Relaxed structures from a DFT study of a free-standing (010) film of 8 cation layers cut from polar orthorhombic (Pca21) Hf0.5Zr0.5O2; polar axis c, Hf and Zr in alternate planes, with 2 × (O replaced by 2 F) on each face per 27 Å² cell

They can include metastable forms, forms that only their symmetry keeps from distorting, and reference structures, such as a clean host or a free molecule. Many lattices were held, and may come from another functional. Learned potentials proposed many of the starting structures, and made any amorphous part.

A film (8 F, 8 Hf, 28 O and 8 Zr atoms), relaxed in r2SCAN+rVV10:
52
Lattice="5.0614 0 0 -0.0189 5.2481 0 0 0 34.1" pbc="T T F"
F 2.039 3.528 7.024
F 4.589 4.302 7.002
F 2.54 0.964 7.203
F 0.022 1.574 7.188
Zr 3.58 2.677 8.121
Hf 1.032 5.136 8.115
O -0.009 3.61 9.303
O 2.504 4.25 9.316
O 0.322 0.967 9.64
O 2.84 1.658 9.663
Hf 1.316 2.711 10.663
Zr 3.856 5.153 10.682
O 3.006 3.395 11.7
O 0.486 4.406 11.719
O 2.972 0.748 12.289
O 0.441 1.797 12.251
Hf 1.255 0.133 13.338
Zr 3.781 2.484 13.322
O 0.005 3.814 14.348
O 2.517 4.052 14.35
O 0.016 1.197 14.691
O 2.526 1.419 14.69
Hf 1.261 2.775 15.698
Zr 3.787 5.092 15.712
O 3.06 3.299 16.695
O 0.536 4.505 16.725
O 3.069 0.675 17.405
O 0.545 1.881 17.375
Hf 1.27 0.151 18.402
Zr 3.797 2.469 18.389
O 0.007 3.822 19.409
O 2.517 4.045 19.41
O 2.527 1.429 19.75
O 0.016 1.191 19.752
Hf 1.247 2.758 20.761
Zr 3.772 5.109 20.778
O 2.963 3.375 21.812
O 0.433 4.422 21.849
O 3.017 0.773 22.4
O 0.497 1.784 22.381
Hf 1.328 0.089 23.437
Zr 3.868 2.532 23.418
O 2.834 4.285 24.437
O 0.316 3.594 24.459
O 0.004 0.989 24.797
O 2.517 1.629 24.784
Zr 3.593 0.056 25.978
Hf 1.044 2.515 25.985
F 2.535 3.592 26.896
F 0.017 4.203 26.911
F 2.052 0.908 27.077
F 4.602 1.682 27.098
